Relaxed structures from a DFT study of these cases:
- bulk wurtzite Al0.67Sc0.33N; ordered alloy with zigzag chains of the rarer cation, stress-free
- bulk cubic perovskite SrMoO3; stress-free
- a shorted capacitor of wurtzite Al0.67Sc0.33N (0001) between SrO-ended SrMoO3(001) electrodes; 8 cation planes thick, ordered alloy with zigzag chains of the rarer cation, cubic perovskite SrMoO3 strained to fit the film, abrupt single-domain model

They can include metastable forms, forms that only their symmetry keeps from distorting, and reference structures, such as a clean host or a free molecule. Many lattices were held, and may come from another functional. Learned potentials proposed many of the starting structures, and made any amorphous part.

A periodic stack of film and electrode (48 Al, 15 Mo, 72 N, 50 O, 24 Sc and 20 Sr atoms), relaxed in r2SCAN+rVV10 with its third lattice vector free:
229
Lattice="5.6364 0 0 -2.8182 14.7152 0 1.6239 0.007 33.9215" pbc="T T T"
Al -0.042 3.169 0.099
Sc 2.649 4.855 0.058
Sc -0.17 9.863 0.054
Al 2.773 11.548 0.097
N 2.96 1.822 1.911
N 0.183 6.745 1.902
N 3 7.971 1.901
N 0.14 12.894 1.91
Sc 1.945 0.001 2.033
N 0.108 3.089 1.989
N 2.923 11.626 1.987
Sc -0.82 4.932 2.198
Sc 1.996 9.782 2.195
N 2.67 4.892 2.299
N -0.151 9.825 2.297
N 5.533 0 2.397
Al 4.693 1.666 2.53
Al 1.875 3.171 2.532
Al 1.91 6.616 2.515
Al -0.909 8.1 2.514
Al -0.946 11.545 2.53
Al 1.873 13.051 2.53
N 4.606 1.806 4.433
N 1.802 3.091 4.426
N 1.812 6.707 4.412
N -1.007 8.009 4.411
N -1.018 11.625 4.424
N 1.787 12.91 4.433
Sc 5.62 0 4.636
Sc 2.778 4.889 4.662
N 4.87 4.91 4.728
Sc -0.04 9.828 4.66
N 2.05 9.806 4.727
N 2.059 0 4.813
Al 2.859 1.676 4.99
Al 0.033 3.208 4.953
Al 0.046 6.593 4.957
Al 2.864 8.123 4.957
Al 2.851 11.507 4.952
Al 0.04 13.039 4.99
N 2.944 1.813 6.893
N 0.124 3.111 6.864
N 0.122 6.699 6.858
N 2.941 8.017 6.858
N 2.944 11.605 6.863
N 0.127 12.903 6.893
Sc 1.965 0 7.123
Sc 4.785 4.895 7.099
Sc 1.967 9.821 7.099
N 5.508 0.001 7.185
N 2.694 4.906 7.163
N -0.123 9.81 7.163
Al 4.71 1.687 7.408
Al 1.882 3.217 7.404
Al 1.889 6.594 7.375
Al -0.929 8.123 7.376
Al -0.935 11.499 7.405
Al 1.893 13.028 7.407
N 4.631 1.818 9.319
N 1.804 3.12 9.322
N 1.798 6.704 9.277
N -1.02 8.013 9.278
N -1.012 11.596 9.323
N 1.815 12.899 9.319
Sc 2.774 4.91 9.532
Sc -0.042 9.806 9.533
Sc 5.611 0.001 9.555
N 4.866 4.896 9.622
N 2.049 9.821 9.623
N -0.742 14.715 9.558
Al 2.861 1.682 9.822
Al 0.033 6.593 9.793
Al 2.852 8.123 9.793
Al 0.045 13.035 9.822
Al 0.048 3.215 9.856
Al 2.867 11.503 9.857
N 2.936 1.799 11.738
N 0.107 6.706 11.685
N 2.924 8.009 11.685
N 0.12 12.917 11.738
N 5.515 0.001 11.79
N 0.137 3.112 11.817
N 2.957 11.605 11.817
Sc 4.791 4.918 11.953
Sc 1.974 9.798 11.952
Sc -0.891 14.715 12.011
N 2.678 4.931 12.053
N -0.14 9.784 12.053
Al 4.717 1.618 12.206
Al 1.848 6.634 12.231
Al 4.666 8.08 12.23
Al 1.901 13.099 12.207
Al 1.922 3.216 12.278
Al -0.894 11.499 12.278
N 4.653 1.689 14.099
N 1.744 6.798 14.139
N 4.562 7.917 14.139
N 1.837 13.027 14.1
N 1.875 3.109 14.277
Sc 2.789 5.039 14.306
Sc -0.028 9.675 14.306
N -0.939 11.605 14.276
N -0.796 14.714 14.319
N 4.907 4.903 14.414
N 2.09 9.813 14.413
Al 5.633 3.164 14.52
Al 2.818 11.551 14.52
Al 2.922 1.564 14.674
Al 0.106 13.151 14.674
Sc 2.814 14.716 14.748
Al 0.039 6.609 14.778
Al 2.858 8.106 14.777
Al 1.916 3.273 16.29
Al -0.897 11.441 16.289
N 5.763 3.063 16.454
N 2.673 4.918 16.506
N -0.142 9.796 16.506
N 2.95 11.652 16.455
N 2.949 1.798 16.628
Sc 4.723 4.811 16.608
Sc 1.907 9.905 16.607
N 0.136 12.916 16.628
N 0.057 6.659 16.756
N 2.876 8.057 16.754
N 2.621 14.715 16.994
Sc -0.849 14.714 17.239
Al 4.728 1.779 17.29
Al 1.911 6.456 17.267
Al 4.728 8.261 17.267
Al 1.913 12.935 17.291
O 4.717 2.379 18.974
O 2.027 6.257 19.022
O 4.833 8.462 19.023
O 1.904 12.334 18.975
O -0.673 14.715 19.165
Sr 2.192 2.736 19.561
Sr -0.631 11.976 19.562
Sr 4.969 6.059 19.692
Sr 2.166 8.658 19.693
Sr 2.128 14.715 19.813
O 0.722 4.363 20.938
O 3.531 4.393 20.984
O 0.717 10.323 20.969
O 3.542 10.353 20.957
Mo 4.941 2.928 21.176
Mo 2.109 5.83 21.172
Mo 4.937 8.885 21.176
Mo 2.117 11.79 21.18
O 6.363 1.483 21.291
O 0.701 7.355 21.332
O 3.519 7.36 21.346
O 3.547 13.232 21.291
Mo -0.702 14.717 21.34
O 3.52 1.485 21.374
O 0.702 13.234 21.371
O 2.103 5.59 23.125
O 4.939 9.129 23.124
O 4.991 3.139 23.166
O 2.164 11.587 23.168
Sr 2.118 2.906 23.309
Sr 4.921 5.844 23.276
Sr 2.111 8.878 23.277
Sr -0.708 11.819 23.311
O -0.747 14.718 23.285
Sr 4.942 0.009 23.403
O 0.701 7.359 24.912
O 3.518 7.365 24.9
O 3.534 1.482 25.106
Mo 2.11 5.896 25.094
Mo 4.931 8.828 25.094
O 0.715 13.245 25.111
Mo 2.126 0.005 25.238
O 6.352 1.487 25.164
Mo 4.94 2.961 25.169
O 3.529 4.423 25.23
O 0.71 10.303 25.239
Mo 2.119 11.767 25.168
O 3.532 13.24 25.161
O 0.705 4.43 25.275
O 3.524 10.296 25.262
O 2.161 6.165 27.041
O 4.972 8.558 27.04
O 4.888 2.741 27.114
Sr 4.931 5.889 27.127
Sr 2.109 8.837 27.124
O 2.075 11.986 27.115
Sr 2.116 2.913 27.155
Sr -0.706 11.807 27.155
O -0.666 14.718 27.214
Sr 2.132 14.717 27.276
O 0.725 4.44 28.623
O 3.538 10.277 28.627
O 3.493 4.408 28.789
O 0.67 10.318 28.777
Mo 2.133 5.876 29.021
Mo 4.949 8.843 29.021
Mo 4.941 2.987 29.099
Mo 2.117 11.733 29.102
O 6.342 1.488 29.199
O 3.568 7.31 29.173
O 0.747 7.409 29.162
O 3.517 13.237 29.204
Mo -0.699 14.717 29.218
O 3.555 1.496 29.26
O 0.731 13.221 29.26
O 5.091 3.552 30.824
O 1.948 5.583 30.837
O 4.77 9.145 30.835
O 2.27 11.163 30.823
Sr 2.079 3.001 31.093
Sr -0.746 11.721 31.093
O 2.137 0.007 31.193
Sr 4.88 0.005 31.194
Sr 5.108 6.132 31.17
Sr 2.294 8.58 31.174
Sc 1.73 0.007 33.231
N 6.245 1.778 33.219
N 3.49 6.669 33.233
N 0.672 8.061 33.235
N 3.423 12.952 33.216
N 3.339 3.135 33.368
N 0.518 11.597 33.367
N 3.748 0.009 33.769
Al 4.506 1.759 33.911
N 0.739 4.919 33.898
Al 1.689 6.608 33.885
Al 4.507 8.121 33.883
N 3.557 9.81 33.896
Al 1.685 12.973 33.91
